Relaxed point defects in ScSeS (P-1)

Each is one defect in a periodic cell, named by the atoms that it adds and removes. Nearby atoms may have rearranged, and its site needn't be the most stable one. Unless it was free, the lattice is the bulk crystal's, which may come from another functional.

S in place of one Sc atom (S17Sc15Se16, charge -4, atomic moments summing to 0.7 μB), loosely relaxed in r2SCAN:
48
Lattice="-2.1696 7.4585 6.405 -1.1049 8.0243 -6.4182 -9.3009 -2.3014 -6.4316" pbc="T T T"
Se -8.072 5.857 -9.413
Sc -10.06 6.743 -7.623
Sc -6.113 6.721 -7.589
S -9.941 4.198 -6.955
S -5.983 4.161 -6.898
S -9.667 9.296 -6.928
S -5.77 9.305 -6.849
S -8.192 1.763 -6.056
S -11.707 11.777 -6.038
S -4.086 6.747 -5.927
S -8.019 6.781 -5.936
S -9.448 -0.95 -5.357
Sc -7.96 4.196 -5.325
Sc -7.715 9.347 -5.26
Sc -11.617 9.377 -5.312
Sc -4.1 4.152 -5.193
Sc -3.656 9.337 -5.174
Se -9.818 5.188 -3.452
Se -6.023 -0.031 -3.359
Se -5.83 10.327 -3.413
Se -9.667 10.384 -3.382
Se -5.916 5.154 -3.336
Se -2.139 5.191 -3.325
Se -10.627 2.751 -3.062
Se -2.876 2.794 -3.064
Se -6.761 2.912 -3.117
Se -10.402 8.074 -3.147
Se -6.571 8.055 -3.065
Se -6.348 13.144 -3.09
Se -2.65 7.838 -2.934
Se -2.476 10.412 -2.781
Sc -0.815 3.944 -1.251
Sc -4.709 3.83 -1.164
Sc -8.735 3.902 -1.215
Sc -8.454 8.965 -1.165
Sc -4.43 9.039 -1.236
Sc -4.363 14.035 -1.207
S -0.861 1.233 -0.828
S -8.36 6.433 -0.619
S -4.486 6.403 -0.442
S -4.392 11.57 -0.398
S -6.697 3.871 0.405
S -2.706 3.879 0.446
S -6.447 9.032 0.432
S -2.603 9.041 0.558
Sc -6.544 6.457 1.032
Sc -2.485 6.442 1.189
Se -4.409 7.363 3.022

S in place of one Se atom (S17Sc16Se15, charge -2), relaxed in r2SCAN:
48
Lattice="-2.1696 7.4585 6.405 -1.1049 8.0243 -6.4182 -9.3009 -2.3014 -6.4316" pbc="T T T"
Se -8.014 5.652 -9.526
Sc -9.974 6.703 -7.654
Sc -6.121 6.693 -7.64
S -9.956 4.118 -6.867
S -9.744 9.284 -6.885
S -5.869 9.279 -6.893
S -6.074 4.121 -6.849
S -8.219 1.575 -5.98
S -8.02 6.729 -5.972
S -4.139 6.744 -5.975
S -11.682 11.904 -6.038
Sc -11.68 9.345 -5.263
Sc -8.187 -0.988 -5.223
Sc -7.973 4.124 -5.168
Sc -4.072 4.181 -5.219
Sc -7.758 9.314 -5.213
Sc -3.904 9.349 -5.22
Se -9.968 5.206 -3.355
Se -9.743 10.352 -3.357
Se -6.337 0.101 -3.301
Se -6.18 5.222 -3.283
Se -2.179 5.251 -3.341
Se -5.904 10.421 -3.33
Se -1.972 10.387 -3.349
Se -10.615 2.803 -3.137
S -6.74 2.791 -3.063
Se -2.816 2.789 -3.113
Se -6.492 7.875 -3.103
Se -10.438 7.966 -3.115
Se -2.61 7.965 -3.112
Se -6.268 13.075 -3.119
Sc -8.615 3.821 -1.277
Sc -4.855 3.8 -1.265
Sc -0.923 3.848 -1.2
Sc -8.455 8.982 -1.229
Sc -4.618 8.986 -1.242
Sc -4.396 14.167 -1.233
S -8.433 6.428 -0.451
S -4.579 6.421 -0.473
S -4.356 11.59 -0.481
S -0.876 1.269 -0.448
S -6.71 3.871 0.441
S -2.856 3.881 0.414
S -6.504 9.045 0.446
S -2.618 9.045 0.408
Sc -6.459 6.477 1.221
Sc -2.605 6.478 1.179
Se -4.575 7.567 3.077

S in place of one Se atom (S17Sc16Se15, charge -4), relaxed in r2SCAN:
48
Lattice="-2.1696 7.4585 6.405 -1.1049 8.0243 -6.4182 -9.3009 -2.3014 -6.4316" pbc="T T T"
Se -7.909 5.688 -9.552
Sc -6.121 6.711 -7.655
Sc -10.022 6.673 -7.648
S -6.127 4.127 -6.852
S -9.75 9.247 -6.853
S -5.936 9.291 -6.876
S -9.93 4.105 -6.808
S -4.074 6.733 -6.087
S -8.015 6.732 -5.977
S -11.728 11.895 -5.976
S -8.263 1.567 -5.92
Sc -4.074 4.206 -5.301
Sc -8.265 -1.003 -5.172
Sc -11.623 9.322 -5.212
Sc -7.797 9.29 -5.127
Sc -4.056 9.277 -5.082
Sc -7.947 4.209 -5.005
Se -5.838 5.331 -3.492
Se -6.257 0.086 -3.358
Se -5.983 7.831 -3.411
Se -2.132 5.14 -3.309
Se -9.967 5.303 -3.324
Se -9.795 10.437 -3.341
Se -6.001 10.463 -3.314
Se -10.19 7.875 -3.176
Se -2.191 10.457 -3.228
Se -6.273 13.152 -3.156
Se -2.99 2.806 -3.096
Se -2.34 7.835 -3.148
S -7.061 2.878 -2.933
Sc -4.497 9.001 -1.361
Sc -8.728 3.771 -1.276
Sc -4.985 3.858 -1.297
Sc -4.317 14.158 -1.284
Sc -8.585 9.03 -1.187
Sc -0.985 3.828 -1.12
S -4.556 6.429 -0.48
S -8.495 6.456 -0.459
S -4.292 11.589 -0.48
S -0.938 1.287 -0.389
S -6.473 9.036 0.301
S -2.927 3.865 0.419
S -2.62 9.027 0.441
S -6.782 3.892 0.45
Sc -2.581 6.436 1.239
Sc -6.496 6.477 1.169
Se -4.506 7.524 3.053
Se -1.362 4.978 3.31
